Relaxed structures: Pnma Pd3B(001) on I4/mcm Cr5B3(101)

3 cells of Pd3B(001) on 4 of Cr5B3(101), with [100] along [010]; the film is strained by −1.3% and −1.7% in the plane and +1.8% along its normal. The learned potential PET-MAD placed the film on the substrate, for up to three pairs of terminations. DFT then relaxed up to 6 Å on each side of the interface, with the rest of the substrate held and the rest of the film rigid, and the same atoms of each slab alone.

The interface (B90Cr100Pd90), relaxed in r2SCAN+rVV10:
280
Lattice="5.4044 0 0 0 22.4457 0 0 0 38.4" pbc="T T F"
B 2.807 2.636 7.661
B 0.105 8.248 7.661
B 2.807 13.859 7.661
B 0.105 19.47 7.661
Cr 1.097 3.908 7.825
Cr 3.799 9.519 7.825
Cr 1.097 15.13 7.825
Cr 3.799 20.742 7.825
B 4.785 0.117 8.003
B 2.083 5.729 8.003
B 4.785 11.34 8.003
B 2.083 16.951 8.003
Cr 2.762 0.441 8.473
Cr 3.599 4.357 8.508
Cr 0.06 6.052 8.473
Cr 0.897 9.968 8.508
Cr 2.762 11.664 8.473
Cr 3.599 15.579 8.508
Cr 0.06 17.275 8.473
Cr 0.897 21.191 8.508
Cr 4.438 2.131 8.764
Cr 1.736 7.743 8.764
Cr 4.438 13.354 8.764
Cr 1.736 18.966 8.764
B 0.666 0.782 8.933
B 3.368 6.394 8.933
B 0.666 12.005 8.933
B 3.368 17.616 8.933
Cr 1.755 2.588 9.448
Cr 4.458 8.199 9.448
Cr 1.755 13.811 9.448
Cr 4.458 19.422 9.448
B 5.391 3.92 9.718
B 2.688 9.532 9.718
B 5.391 15.143 9.718
B 2.688 20.755 9.718
Cr 1.781 5.237 10.077
Cr 4.484 10.849 10.077
Cr 1.781 16.46 10.077
Cr 4.484 22.072 10.077
B 3.324 1.398 10.363
B 0.621 7.01 10.363
B 3.324 12.621 10.363
B 0.621 18.233 10.363
Cr 1.754 0.026 10.759
Cr 4.457 5.637 10.759
Cr 1.754 11.249 10.759
Cr 4.457 16.86 10.759
Cr 0.003 1.705 10.909
Cr 2.705 7.317 10.909
Cr 0.003 12.928 10.909
Cr 2.705 18.54 10.909
Cr 3.623 3.433 11.04
Cr 0.921 9.044 11.04
Cr 3.623 14.656 11.04
Cr 0.921 20.267 11.04
B 2.062 2.021 11.479
B 4.764 7.632 11.479
B 2.062 13.243 11.479
B 4.764 18.855 11.479
Cr 0.922 3.844 11.774
Cr 3.624 9.456 11.774
Cr 0.922 15.067 11.774
Cr 3.624 20.678 11.774
B 2.707 5.176 12.092
B 0.005 10.787 12.092
B 2.707 16.398 12.092
B 0.005 22.01 12.092
Cr 3.626 0.896 12.418
Cr 0.924 6.507 12.418
Cr 3.626 12.119 12.418
Cr 0.924 17.73 12.418
B 4.766 2.702 12.716
B 2.064 8.313 12.716
B 4.766 13.925 12.716
B 2.064 19.536 12.716
Cr 0.926 1.302 13.156
Cr 3.629 6.913 13.156
Cr 0.926 12.524 13.156
Cr 3.629 18.136 13.156
Cr 2.702 3.009 13.275
Cr 0 8.62 13.275
Cr 2.702 14.232 13.275
Cr 0 19.843 13.275
Cr 4.478 4.716 13.394
Cr 1.776 10.328 13.394
Cr 4.478 15.939 13.394
Cr 1.776 21.551 13.394
B 0.64 3.321 13.841
B 3.335 8.924 13.843
B 0.637 14.542 13.844
B 3.339 20.147 13.819
Cr 4.467 10.737 14.146
Cr 4.483 21.95 14.131
Cr 1.78 5.114 14.164
Cr 1.781 16.343 14.151
B 2.706 0.845 14.454
B 5.398 6.45 14.482
B 2.698 12.084 14.478
B 5.403 17.682 14.459
Cr 4.491 2.185 14.768
Cr 1.766 7.783 14.775
Cr 4.476 13.417 14.78
Cr 1.77 19.022 14.763
B 3.348 3.99 15.118
B 0.63 9.618 15.075
B 3.345 15.222 15.107
B 0.635 20.825 15.073
Cr 1.793 2.594 15.502
Cr 4.474 8.211 15.521
Cr 1.778 13.842 15.533
Cr 4.467 19.433 15.49
Cr 2.704 21.152 15.607
Cr 0.006 4.276 15.687
Cr 2.692 9.921 15.665
Cr 0.002 15.544 15.672
Cr 0.948 0.373 15.753
Cr 3.64 5.984 15.82
Cr 0.926 11.624 15.786
Cr 3.633 17.226 15.773
B 4.763 10.259 16.202
B 2.069 15.848 16.234
B 4.801 21.453 16.212
B 2.084 4.599 16.275
Cr 3.681 0.766 16.45
Cr 0.906 6.359 16.518
Cr 3.593 12.037 16.54
Cr 0.902 17.63 16.486
B 0.036 2.104 16.793
B 2.688 7.743 16.797
B 0.019 13.394 16.794
B 2.687 18.955 16.779
Cr 0.905 9.091 17.099
Cr 0.917 20.267 17.111
Cr 3.628 3.411 17.179
Cr 3.638 14.714 17.181
B 2.039 10.94 17.549
B 2.052 22.063 17.513
B 4.728 5.198 17.619
B 4.731 16.512 17.605
Cr 3.587 20.703 17.719
Cr 3.652 9.496 17.792
Cr 1.909 1.649 17.922
Cr 0.913 3.83 17.871
Cr 0.936 15.157 17.906
Cr 4.523 7.288 17.955
Cr 5.366 11.332 18.041
Cr 2.69 16.996 17.975
Cr 4.477 18.564 18.023
Cr 1.802 12.993 18.09
Cr 0.059 22.395 18.148
Cr 2.676 5.594 18.184
B 3.401 0.192 18.453
B 0.632 5.813 18.638
B 0.581 17.221 18.604
Cr 1.578 7.612 18.697
B 3.308 11.536 18.698
Cr 4.55 13.326 18.736
Cr 1.644 19.105 18.737
Cr 4.594 1.932 18.752
B 5.326 8.985 19.043
Pd 1.705 10.179 19.622
B 1.166 1.858 19.751
Pd 2.776 3.333 19.827
B 1.652 16.554 19.757
Pd 4.886 20.358 19.904
Pd 3.239 15.258 19.955
Pd 4.556 5.448 20.057
Pd 3.346 7.845 20.234
Pd 2.828 0.532 20.363
Pd 4.34 10.313 20.366
Pd 3.268 17.973 20.366
Pd 2.962 12.668 20.541
Pd 0.411 12.461 20.702
Pd 0.495 15.113 20.748
Pd 0.183 0.356 20.916
Pd 1.762 5.641 20.882
Pd 0.472 17.896 20.883
Pd 0.169 3.151 20.979
Pd 0.532 8.092 21.026
Pd 1.994 20.402 20.952
B 4.327 16.392 21.524
B 4.094 1.785 21.581
B 4.187 8.899 21.887
B 0.096 20.612 22.002
B 0.002 5.465 22.071
Pd 2.21 1.88 22.587
Pd 3.674 4.218 22.57
Pd 2.315 9.331 22.557
B 5.382 13.074 22.572
Pd 3.858 14.413 22.57
Pd 2.375 16.741 22.576
Pd 3.973 19.222 22.626
Pd 3.92 6.87 22.689
Pd 3.789 21.877 22.69
Pd 3.92 11.628 22.79
Pd 1.045 4.223 23.418
Pd 1.196 6.885 23.412
Pd 1.245 11.667 23.38
Pd 1.243 14.411 23.423
Pd 1.214 19.168 23.355
Pd 1.13 21.867 23.399
Pd 4.968 1.821 23.542
Pd 5.08 16.801 23.489
Pd 5.071 9.315 23.651
B 2.703 5.504 24.005
B 2.758 13.019 24.024
B 2.743 20.494 23.982
B 1.508 1.826 24.594
B 1.585 9.299 24.594
B 1.552 16.816 24.557
Pd 4.616 5.557 25.038
Pd 4.656 13.086 25.007
Pd 4.64 20.544 25.03
Pd 3.101 0.494 25.148
Pd 3.097 3.191 25.118
Pd 3.119 7.958 25.149
Pd 3.139 15.465 25.139
Pd 3.133 18.154 25.102
Pd 3.11 10.662 25.189
Pd 0.419 0.488 25.891
Pd 0.42 3.187 25.893
Pd 0.419 7.97 25.891
Pd 0.42 10.669 25.893
Pd 0.419 15.452 25.891
Pd 0.42 18.151 25.893
Pd 1.935 5.579 25.988
Pd 1.935 13.061 25.988
Pd 1.935 20.543 25.988
B 4.252 1.839 26.459
B 4.252 9.321 26.459
B 4.251 16.802 26.459
B 0.036 5.579 27.038
B 0.036 13.061 27.038
B 0.036 20.543 27.038
Pd 2.362 1.837 27.514
Pd 2.362 9.319 27.514
Pd 2.362 16.801 27.514
Pd 3.879 4.226 27.591
Pd 3.883 6.931 27.594
Pd 3.879 11.708 27.591
Pd 3.883 14.413 27.594
Pd 3.879 19.19 27.591
Pd 3.883 21.895 27.594
Pd 1.189 4.234 28.333
Pd 1.192 6.922 28.333
Pd 1.189 11.716 28.333
Pd 1.192 14.404 28.333
Pd 1.189 19.198 28.333
Pd 1.192 21.886 28.333
Pd 5.072 1.837 28.455
Pd 5.072 9.319 28.455
Pd 5.072 16.801 28.455
B 2.788 5.577 28.948
B 2.788 13.058 28.948
B 2.788 20.54 28.948
B 1.588 1.834 29.525
B 1.588 9.316 29.525
B 1.588 16.798 29.525
Pd 4.634 5.577 29.944
Pd 4.634 13.059 29.944
Pd 4.634 20.541 29.944
Pd 3.124 0.457 30.126
Pd 3.122 3.214 30.124
Pd 3.124 7.939 30.126
Pd 3.122 10.696 30.124
Pd 3.124 15.421 30.126
Pd 3.122 18.178 30.124
Pd 0.47 0.449 30.791
B 4.42 1.838 30.788
Pd 0.47 3.225 30.79
Pd 1.917 5.577 30.793
Pd 0.47 7.931 30.791
B 4.42 9.32 30.788
Pd 0.47 10.707 30.79
Pd 1.917 13.059 30.793
Pd 0.47 15.413 30.791
B 4.42 16.802 30.788
Pd 0.47 18.189 30.79
Pd 1.917 20.541 30.793
